Relaxed structures from a DFT study of randomly placed Si atoms on Os sites in OsSi (Pm-3m); 6.1 per 100 lattice sites, or 12% of the Os sites

They can include metastable forms, forms that only their symmetry keeps from distorting, and reference structures, such as a clean host or a free molecule. Many lattices were held, and may come from another functional. Learned potentials proposed many of the starting structures, and made any amorphous part.

A periodic cell (93 Os and 119 Si atoms), relaxed in PBEsol with the lattice free:
212
Lattice="-0.0597 -11.8524 5.9321 2.9437 -5.8952 -11.8317 14.8482 3.0295 2.9493" pbc="T T T"
Os 3 -5.875 -11.788
Si 4.475 -7.297 -10.264
Os 2.901 -8.819 -8.859
Os 11.787 -5.863 -8.905
Os 5.917 -8.752 -8.8
Os 8.853 -5.869 -8.838
Os 2.95 -5.849 -8.805
Os 5.893 -5.835 -8.804
Si 14.527 -3.259 -8.642
Si 13.303 -7.33 -7.458
Si 4.423 -13.182 -7.366
Si 4.423 -10.29 -7.41
Si 7.386 -10.262 -7.388
Si 7.392 -7.371 -7.448
Si 4.406 -7.334 -7.366
Si 10.318 -7.334 -7.41
Si 10.335 -4.404 -7.409
Si 4.489 -4.339 -7.351
Si 7.416 -4.311 -7.415
Si 16.418 -4.332 -7.352
Si 13.161 -4.534 -7.269
Os 8.899 -11.732 -5.96
Os 11.866 -11.742 -5.961
Os 11.834 -8.793 -5.977
Os 14.784 -8.766 -5.969
Os 8.923 -2.875 -6.003
Os 14.827 -2.889 -6.039
Os 2.853 -14.71 -5.945
Os 2.9 -11.763 -5.932
Os 2.936 -8.85 -5.934
Os 5.912 -8.773 -5.888
Os 8.872 -8.808 -5.946
Os 2.882 -5.914 -5.865
Os 8.743 -5.864 -5.896
Os 11.752 -5.882 -5.914
Os 14.756 -5.837 -5.924
Os 2.976 -2.981 -5.929
Os 11.878 -2.89 -5.933
Os 5.889 -11.825 -5.812
Si 6.142 -5.816 -5.729
Si 6.414 -2.702 -5.477
Si 6.323 -14.277 -5.433
Si 10.425 -10.238 -4.563
Si 10.391 -13.3 -4.477
Si 13.271 -13.239 -4.493
Si 7.387 -10.307 -4.494
Si 13.343 -10.28 -4.477
Si 16.287 -10.208 -4.493
Si 13.336 -7.322 -4.479
Si 16.302 -7.303 -4.465
Si 10.398 -4.385 -4.482
Si 16.293 -4.361 -4.469
Si 13.383 -1.41 -4.487
Si 16.296 -1.384 -4.465
Si 4.346 -16.269 -4.379
Si 7.37 -16.314 -4.385
Si 4.287 -13.253 -4.411
Si 4.391 -10.347 -4.441
Si 7.456 -7.456 -4.383
Si 4.354 -7.407 -4.449
Si 10.336 -7.369 -4.447
Si 1.441 -4.424 -4.443
Si 4.376 -4.437 -4.448
Si 13.333 -4.36 -4.431
Si 7.816 -12.873 -4.073
Si 7.897 -4.092 -4.01
Os 5.894 -5.951 -3.083
Os 2.882 -14.794 -2.964
Os 5.868 -14.778 -3.004
Os 8.905 -14.812 -2.967
Os 11.908 -14.762 -2.966
Os 2.944 -11.841 -3.001
Os 11.754 -11.769 -3.001
Os 14.754 -11.746 -3.001
Os 8.908 -8.991 -2.973
Os 2.956 -8.875 -2.992
Os 5.961 -8.914 -2.996
Os 11.856 -8.807 -3.006
Os 14.801 -8.782 -3.028
Os 11.847 -5.872 -2.996
Os 14.818 -5.828 -3.013
Os 5.851 -2.983 -3.001
Os 11.77 -2.894 -3.001
Os 14.779 -2.855 -3.033
Os 5.883 -11.842 -2.908
Os 8.87 -6.047 -2.945
Os 2.917 -5.911 -2.861
Os 2.91 -2.965 -2.945
Si 9.209 -11.521 -2.76
Si 9.151 -2.641 -2.734
Si 4.601 -7.509 -1.679
Si 7.416 -13.278 -1.556
Si 13.359 -10.287 -1.551
Si 1.276 -7.346 -1.591
Si 1.395 -4.408 -1.558
Si 4.401 -13.353 -1.488
Si 10.419 -13.365 -1.502
Si 13.313 -13.2 -1.52
Si 16.283 -13.221 -1.509
Si 4.488 -10.43 -1.482
Si 7.332 -10.342 -1.48
Si 16.276 -10.257 -1.521
Si 7.408 -7.392 -1.478
Si 10.396 -7.349 -1.5
Si 13.345 -7.315 -1.535
Si 16.304 -7.307 -1.46
Si 7.348 -4.48 -1.462
Si 10.396 -4.453 -1.487
Si 13.325 -4.384 -1.522
Si 16.293 -4.374 -1.506
Si 4.478 -4.315 -1.539
Si 13.34 -1.404 -1.528
Si 1.462 -1.342 -1.513
Si 10.527 -10.156 -1.379
Si 4.384 -1.481 -1.445
Si 7.22 -1.497 -1.351
Si 10.5 -1.246 -1.435
Si 2.371 -9.42 -0.67
Si 3.344 -6.063 -0.343
Os 8.945 -11.781 -0.178
Os 3.005 -11.876 -0.052
Os 14.804 -8.812 -0.116
Os 5.896 -5.86 -0.092
Os 14.782 -5.811 -0.112
Os 8.853 -2.936 -0.135
Os 14.777 -2.877 -0.096
Os 5.965 -12.014 0.041
Os 11.867 -11.778 -0.047
Os 14.792 -11.776 -0.036
Os 5.957 -8.865 -0.032
Os 8.927 -8.825 -0.03
Os 11.882 -8.79 -0.025
Os 8.89 -5.896 -0.018
Os 11.841 -5.856 -0.042
Os 5.873 -2.953 0.014
Os 11.822 -2.898 -0.049
Os 2.97 0.008 0.001
Os 8.868 0.032 -0.037
Os 11.797 0.023 0.024
Os 14.786 0.053 -0.04
Os 2.912 -2.943 0.058
Os 5.889 -0.02 0.072
Si 0.497 -3.44 0.591
Si 3.601 -8.144 0.689
Si 1.874 -5.266 1.168
Si 7.44 -10.308 1.31
Si 10.343 1.512 1.347
Si 10.412 -13.16 1.416
Si 16.317 -10.356 1.411
Si 13.315 -10.314 1.365
Si 7.464 -7.278 1.417
Si 13.313 -7.268 1.417
Si 7.392 -4.409 1.428
Si 10.34 -4.379 1.435
Si 13.303 -4.355 1.429
Si 13.268 -1.427 1.442
Si 1.479 -13.359 1.537
Si 4.334 -13.302 1.529
Si 4.398 -10.507 1.493
Si 10.354 -10.335 1.505
Si 10.386 -7.36 1.465
Si 4.382 -4.455 1.545
Si 4.43 -1.462 1.48
Si 7.378 -1.442 1.478
Si 10.31 -1.437 1.465
Si 7.864 -12.839 1.801
Si 1.359 -10.351 1.756
Si 15.662 -8.003 1.946
Si 0.85 -8.02 2.076
Si 14.016 0.918 2.135
Si 5.368 -8.226 2.315
Os 11.834 -11.772 2.929
Os 14.773 -11.705 2.932
Os 8.925 -8.848 2.941
Os 11.94 -8.823 2.9
Os 5.957 -5.891 2.932
Os 8.908 -5.867 2.926
Os 11.821 -5.837 2.896
Os 14.799 -5.791 2.862
Os 5.916 -2.938 2.939
Os 8.849 -2.917 2.882
Os 11.775 -2.898 2.91
Os 14.678 -2.794 2.872
Os 11.783 0.126 2.95
Os 2.896 -11.902 2.961
Os 5.823 -11.885 3.048
Os 3.035 -8.797 2.955
Os -0.016 -5.909 2.955
Os 2.987 -5.77 3.159
Si 14.428 -9.207 3.336
Si 8.243 -11.216 3.593
Si 6.591 -9.552 3.762
Si 10.378 -10.277 4.416
Si 4.452 -7.288 4.408
Si 7.435 -7.288 4.447
Si 10.358 -7.32 4.381
Si 13.255 -7.239 4.386
Si 7.413 -4.398 4.363
Si 10.391 -4.389 4.408
Si 13.308 -4.334 4.378
Si 13.25 -1.418 4.433
Si 4.359 -10.371 4.499
Si 13.086 -10.411 4.718
Si 2.011 -9.72 5.045
Os 14.676 -8.847 5.795
Os 11.703 -8.744 5.791
Os 8.835 -8.804 5.918
Os 11.917 -5.811 5.863
Os 5.81 -8.826 5.956
Si 14.427 -6.458 6.485
Si 7.358 -10.325 7.288
Si 12.865 -7.948 7.788

A periodic cell (93 Os and 119 Si atoms), relaxed in PBEsol with the lattice free:
212
Lattice="-2.9008 5.8834 -11.8335 2.8659 -11.8491 -5.9489 -14.7932 -3.08 0.0033" pbc="T T T"
Os -0.108 -5.984 -17.671
Si -10.384 -7.495 -16.368
Si -7.371 -7.476 -16.38
Si -7.458 -4.674 -16.362
Si -13.291 -7.54 -16.327
Si -4.517 -7.506 -16.321
Si -4.438 -4.562 -16.258
Si -1.565 -4.417 -16.307
Si -0.341 -6.364 -15.168
Si -12.146 -3.338 -15.179
Si -6.028 -2.741 -14.989
Os -11.805 -5.885 -14.853
Os -11.84 -8.977 -14.805
Os -8.819 -6.132 -14.802
Os -14.837 -5.999 -14.823
Os -5.873 -6.034 -14.828
Os -2.904 -5.995 -14.847
Os -14.676 -3.159 -14.823
Os -8.642 -3.149 -14.82
Os -3.001 -3.007 -14.793
Si -8.576 -8.724 -14.473
Si -13.978 -8.007 -13.916
Si -10.732 -2.076 -13.823
Si -10.39 -7.408 -13.369
Si -4.477 -4.456 -13.386
Si -13.262 -1.679 -13.4
Si -13.337 -10.64 -13.322
Si -4.398 -7.453 -13.339
Si -1.529 -7.476 -13.255
Si -13.325 -4.696 -13.25
Si -10.305 -4.57 -13.299
Si -7.327 -4.527 -13.3
Si -1.554 -4.463 -13.293
Si -16.216 -1.724 -13.274
Si -4.422 -1.537 -13.28
Si -1.458 -1.537 -13.308
Si -7.319 1.428 -13.296
Si -4.368 1.407 -13.313
Si -7.215 -7.361 -13.166
Si -7.443 -1.52 -13.178
Si -10.905 0.819 -12.635
Si -12.317 -8.5 -12.349
Os -8.812 -8.98 -11.923
Os -2.966 -8.907 -11.898
Os -8.828 -6.012 -11.852
Os -2.962 -5.949 -11.871
Os -14.753 -0.215 -11.943
Os -5.879 2.836 -11.875
Os -5.865 -8.963 -11.826
Os -0.028 -8.958 -11.85
Os -14.801 -6.056 -11.805
Os -11.793 -6.061 -11.827
Os -5.862 -5.966 -11.826
Os 0.028 -5.946 -11.768
Os -14.777 -3.164 -11.824
Os -8.822 -3.072 -11.82
Os -11.826 -3.049 -11.762
Os -5.887 -3.032 -11.811
Os -2.955 -3.005 -11.843
Os -5.837 -0.076 -11.826
Os -2.91 -0.062 -11.834
Os -14.781 2.796 -11.836
Os -11.788 2.911 -11.844
Os -8.782 2.922 -11.803
Os -2.929 2.887 -11.834
Os -8.751 -0.01 -11.749
Si -12.274 -0.462 -11.428
Si -10.942 -9.905 -11.036
Si -4.58 4.219 -10.515
Si -13.323 -10.543 -10.351
Si -7.34 -10.336 -10.443
Si -10.327 -7.52 -10.362
Si -4.437 -7.459 -10.394
Si -1.447 -7.432 -10.432
Si -13.291 -4.628 -10.354
Si -10.365 -4.563 -10.371
Si -7.409 -4.507 -10.372
Si -4.408 -4.481 -10.375
Si -1.464 -4.477 -10.38
Si -10.248 -1.602 -10.411
Si -1.452 -1.556 -10.383
Si -16.028 1.262 -10.409
Si -4.403 1.381 -10.35
Si -1.462 1.436 -10.374
Si -4.33 -10.486 -10.293
Si -13.334 -7.503 -10.307
Si -7.376 -7.524 -10.344
Si -7.369 -1.566 -10.342
Si -4.428 -1.531 -10.344
Si -7.368 1.404 -10.331
Si -10.295 1.451 -10.283
Si -13.481 -1.867 -10.169
Si -12.792 1.827 -9.915
Si -9.252 -11.557 -9.369
Si -5.871 -11.998 -8.971
Os -2.919 -8.837 -8.988
Os -2.914 -5.955 -8.967
Os -11.777 -12.045 -8.881
Os -8.816 -9.079 -8.87
Os -11.807 -9.039 -8.91
Os -5.84 -9.01 -8.892
Os 0.022 -8.91 -8.91
Os -11.823 -6.078 -8.891
Os -8.874 -6.079 -8.923
Os -5.912 -6.009 -8.913
Os 0.015 -5.965 -8.862
Os -8.889 -3.086 -8.888
Os -2.946 -2.988 -8.892
Os -0.008 -3.024 -8.865
Os -14.805 -0.24 -8.883
Os -11.829 -0.238 -8.935
Os -5.906 -0.052 -8.894
Os -2.946 -0.017 -8.885
Os -5.91 2.887 -8.899
Os -2.949 2.979 -8.887
Os -14.842 -3.197 -8.826
Os -11.846 -3.152 -8.835
Os -5.907 -3.038 -8.814
Os -8.843 -0.125 -8.806
Os -8.882 2.86 -8.836
Si -4.281 -4.645 -7.56
Si 1.389 -10.401 -7.45
Si -1.452 -7.391 -7.486
Si -7.503 -4.609 -7.454
Si -13.253 1.307 -7.457
Si -10.451 -13.511 -7.381
Si -13.308 -10.503 -7.44
Si -10.404 -10.473 -7.417
Si -1.555 -10.337 -7.443
Si -13.303 -7.556 -7.438
Si -10.342 -7.56 -7.379
Si -7.417 -7.509 -7.407
Si -4.457 -7.402 -7.393
Si -13.331 -4.614 -7.417
Si -10.381 -4.595 -7.414
Si -1.475 -4.5 -7.407
Si -13.274 -1.632 -7.372
Si -10.375 -1.607 -7.408
Si -7.394 -1.555 -7.442
Si -1.516 -1.555 -7.364
Si -4.383 -1.439 -7.449
Si -7.361 1.413 -7.386
Si -1.453 1.442 -7.408
Si -4.385 1.459 -7.415
Si -7.355 -10.353 -7.323
Si -10.245 1.239 -7.289
Si -4.119 -9.968 -7.144
Si -5.642 -3.288 -6.254
Os -3.082 -11.909 -6.098
Os -11.97 -12.025 -5.969
Os -8.969 -11.983 -5.959
Os -6.026 -11.913 -5.959
Os -0.137 -11.884 -5.963
Os -11.873 -9.052 -5.99
Os -5.955 -8.922 -5.951
Os -11.883 -6.087 -6.001
Os -8.908 -6.03 -5.993
Os -2.914 -5.987 -5.983
Os -5.896 -5.869 -5.972
Os -5.869 0.025 -5.969
Os -8.887 -9.037 -5.875
Os -0.154 -8.905 -5.935
Os 0.01 -5.941 -5.921
Os -14.812 -3.141 -5.903
Os -11.875 -3.129 -5.915
Os -8.949 -3.066 -5.946
Os -3.051 -3.016 -5.928
Os -0.06 -3.012 -5.925
Os -14.727 -0.199 -5.913
Os -11.784 -0.159 -5.857
Os -2.938 -0.034 -5.922
Os -8.812 -0.092 -5.757
Si -2.851 -8.549 -5.654
Si -6.999 -1.939 -4.924
Si -10.558 -10.618 -4.642
Si -10.402 -1.672 -4.564
Si -7.346 -10.488 -4.458
Si -13.302 -7.555 -4.457
Si -7.507 -7.461 -4.53
Si 1.443 -7.388 -4.477
Si -13.369 -4.607 -4.524
Si -7.423 -4.432 -4.502
Si -4.435 -1.505 -4.46
Si -1.346 -7.245 -4.375
Si -10.348 -4.503 -4.446
Si -4.419 -4.48 -4.377
Si -1.479 -4.445 -4.446
Si -13.354 -1.712 -4.449
Si -1.493 -1.519 -4.448
Si -4.424 1.432 -4.432
Si -1.447 1.446 -4.437
Si -10.696 -7.06 -4.116
Si -5.096 -6.822 -3.819
Os -2.916 -5.932 -2.967
Os -8.786 -5.841 -3.014
Os -2.913 -2.972 -2.966
Os 0.09 -2.99 -2.955
Os -9.051 -2.827 -2.962
Os -3.044 -0.023 -2.965
Os 0.032 -5.927 -2.938
Os -11.961 -3.238 -2.942
Os -14.863 -3.137 -2.919
Os -5.929 -2.914 -2.926
Si -5.993 -0.245 -2.789
Si -12.058 -5.785 -2.673
Si -6.402 -5.464 -2.429
Si -10.753 -1.249 -1.937
Si -1.499 -1.516 -1.499
Si -10.303 -4.38 -1.433
Si -7.479 -1.686 -1.416
Si -4.375 -1.578 -1.44
Si -13.466 -4.458 -1.312

A periodic cell (93 Os and 119 Si atoms), relaxed in PBEsol with the lattice free:
212
Lattice="-0.0187 -5.918 11.8827 -8.8825 8.8592 5.9464 -11.7947 -8.8376 -2.9324" pbc="T T T"
Si -13.285 -7.377 -1.509
Si -10.373 -7.356 -1.46
Os -11.888 -8.822 -0.01
Os -8.871 -5.862 0.018
Os -8.799 -2.905 -0.034
Os -14.779 -5.965 0.097
Os -11.839 -5.903 0.052
Os -5.811 -2.832 0.421
Si -1.405 -1.485 1.403
Si -10.322 -7.379 1.466
Si -7.466 -4.46 1.471
Si -16.246 -4.419 1.515
Si -13.303 -4.425 1.53
Si -10.341 -4.426 1.522
Si -13.303 -1.492 1.519
Si -10.34 -1.472 1.538
Si -7.472 -1.42 1.545
Si -13.239 -7.321 1.601
Si -4.308 -4.464 1.564
Si -4.075 -1.359 1.607
Si -5.811 0.252 2.781
Os -11.843 -8.86 2.944
Os -8.881 -8.857 2.882
Os -14.772 -5.898 3.015
Os -11.807 -5.903 2.997
Os -8.87 -5.9 2.966
Os -5.917 -5.88 2.983
Si -5.936 -3.143 2.953
Os -14.75 -2.961 2.993
Os -11.807 -2.971 2.991
Os -8.861 -2.965 2.997
Os -17.694 -2.84 2.994
Os -14.834 -0.012 2.996
Os -11.831 -0.049 3.02
Os -8.851 0.008 3.025
Os -8.893 2.947 3.016
Os -5.989 2.912 3.034
Si -2.995 0.159 3.183
Si -17.39 -0.273 3.317
Si -3.339 -3.104 3.429
Si -16.084 1.747 4.34
Si -13.327 -10.356 4.412
Si -10.363 -10.34 4.406
Si -13.328 -7.403 4.442
Si -7.436 -7.399 4.379
Si -10.339 -7.349 4.42
Si -1.517 -1.54 4.417
Si -4.923 -1.442 4.418
Si -7.386 4.415 4.45
Si -16.236 -4.435 4.491
Si -13.277 -4.438 4.475
Si -10.33 -4.428 4.504
Si -7.436 -4.435 4.521
Si -19.281 -1.479 4.492
Si -13.274 -1.492 4.492
Si -10.354 -1.483 4.508
Si -7.455 -1.476 4.537
Si -13.341 1.478 4.492
Si -10.363 1.459 4.53
Si -7.435 1.478 4.536
Si -4.552 1.531 4.543
Si -10.369 4.412 4.503
Si -16.085 -1.622 4.631
Si -13.263 4.368 4.617
Si -4.998 -5.009 5.157
Os -8.932 -8.853 5.822
Os -17.745 0.019 5.843
Os -3.034 -0.028 5.848
Os -11.869 -11.815 5.885
Os -14.786 -8.854 5.941
Os -11.819 -8.828 5.876
Os -8.829 -5.877 5.938
Os -17.714 -2.942 5.935
Os -8.864 5.885 5.926
Os -14.75 -5.916 5.96
Os -11.791 -5.906 5.962
Os -14.732 -2.989 5.967
Os -11.828 -2.958 5.987
Os -3.032 -3.005 5.956
Os -8.9 -2.927 5.985
Os -14.773 0.014 5.951
Os -11.847 -0.003 5.997
Os -8.906 0.007 5.987
Os -11.828 2.935 6.019
Os -14.778 3.004 6.003
Os -8.879 2.962 5.959
Os -5.926 3.013 5.97
Os -11.791 5.88 6.011
Os -5.979 -2.928 6.122
Os -5.976 0.05 6.06
Si -6.379 -6.458 6.523
Si -10.376 -10.398 7.308
Si -13.128 -10.175 7.289
Si -1.581 -4.401 7.343
Si -16.25 -7.376 7.437
Si -13.284 -7.372 7.432
Si -10.369 -7.365 7.407
Si -16.255 -4.449 7.421
Si -10.356 -4.429 7.44
Si -16.263 -1.463 7.411
Si -13.313 -1.468 7.436
Si -10.378 -1.469 7.442
Si -4.452 -1.482 7.436
Si -19.229 -1.442 7.394
Si -16.291 1.474 7.393
Si -7.415 1.517 7.443
Si -4.453 1.472 7.439
Si -7.383 4.468 7.393
Si -13.286 -4.451 7.451
Si -7.46 -4.377 7.495
Si -7.428 -1.457 7.491
Si -13.301 1.476 7.472
Si -10.364 1.499 7.451
Si -10.356 4.459 7.461
Si -4.467 -4.396 7.551
Si -7.895 -7.765 7.814
Si -5.861 -9.062 8.765
Os -17.751 -2.944 8.85
Os -11.941 -11.741 8.927
Os -14.743 -8.95 8.921
Os -11.716 -8.82 8.921
Os -14.775 -5.962 8.915
Os -3.034 -5.964 8.863
Os -17.7 -5.901 8.892
Os -11.843 -5.883 8.938
Os -8.929 -5.816 8.946
Os -14.808 -2.976 8.859
Os -8.895 -2.911 8.946
Os -14.82 -0.006 8.851
Os -8.887 0.036 8.917
Os -11.775 2.973 8.92
Os -8.825 2.998 8.875
Os -5.908 2.952 8.894
Os -8.881 5.906 8.874
Os -8.853 -11.568 8.953
Os -6.002 -5.952 9.036
Os -5.967 -2.955 9.012
Os -11.857 -2.946 8.999
Os -3.007 -2.95 8.993
Os -11.85 0.028 9.021
Os -5.953 0.004 8.954
Si -9.045 -9.104 9.269
Si -1.507 -4.513 10.287
Si -19.179 -4.371 10.283
Si -13.459 -1.464 10.293
Si -10.28 -1.456 10.29
Si -10.201 1.648 10.264
Si -16.252 -7.395 10.393
Si -13.3 -7.396 10.394
Si -10.359 -7.285 10.445
Si -16.295 -4.464 10.371
Si -13.381 -4.468 10.357
Si -10.327 -4.463 10.359
Si -4.499 -4.514 10.353
Si -16.338 -1.506 10.351
Si -4.553 -1.436 10.36
Si -13.389 1.476 10.373
Si -7.39 1.474 10.408
Si -10.352 4.405 10.416
Si -7.394 4.427 10.352
Si -10.497 -10.459 10.525
Si -13.284 -10.316 10.484
Si -7.164 -10.281 10.486
Si -4.514 -7.401 10.483
Si -7.411 -4.414 10.458
Si -7.451 -1.45 10.456
Si -7.264 -7.277 10.664
Si -2.709 -2.681 11.546
Si -11.424 0.329 11.704
Os -2.949 -5.983 11.767
Os -17.737 -5.902 11.82
Os -0.05 -5.902 11.81
Os -14.896 -3.04 11.753
Si -11.781 -3.04 11.78
Os -17.8 -2.932 11.776
Os -14.88 -0.028 11.772
Os -11.787 2.81 11.836
Os -8.838 2.971 11.83
Os -8.921 5.912 11.809
Os -14.767 -8.886 11.909
Os -11.801 -8.828 11.901
Os -14.761 -5.959 11.87
Os -11.817 -5.846 11.913
Os -9.063 -2.951 11.918
Os -8.951 -0.009 11.87
Os -5.949 0.006 11.901
Os -8.877 -5.863 11.954
Os -6.057 -2.911 11.953
Os -5.872 -5.824 12.152
Si -12.851 -1.099 12.828
Si -4.041 -4.02 12.88
Si -16.357 -1.556 13.185
Si -16.238 -7.409 13.288
Si -13.167 1.397 13.337
Si -7.385 1.459 13.333
Si -13.32 -4.597 13.41
Si -16.157 -4.367 13.398
Si -7.501 -4.311 13.366
Si -7.463 -1.463 13.381
Si -4.499 -1.504 13.401
Si -10.384 -4.447 13.491
Si -10.365 -1.491 13.524
Si -18.595 -4.739 13.932
Si -9.78 2.078 13.926
Si -14.137 -2.53 14.153
Os -5.935 -0.05 14.836
Os -8.944 -0.04 14.866
Os -11.826 -3.053 15.005
Os -12.032 -0.1 15.018
Si -8.37 3.457 15.249
Si -10.438 1.379 16.305
Si -7.43 1.37 16.333
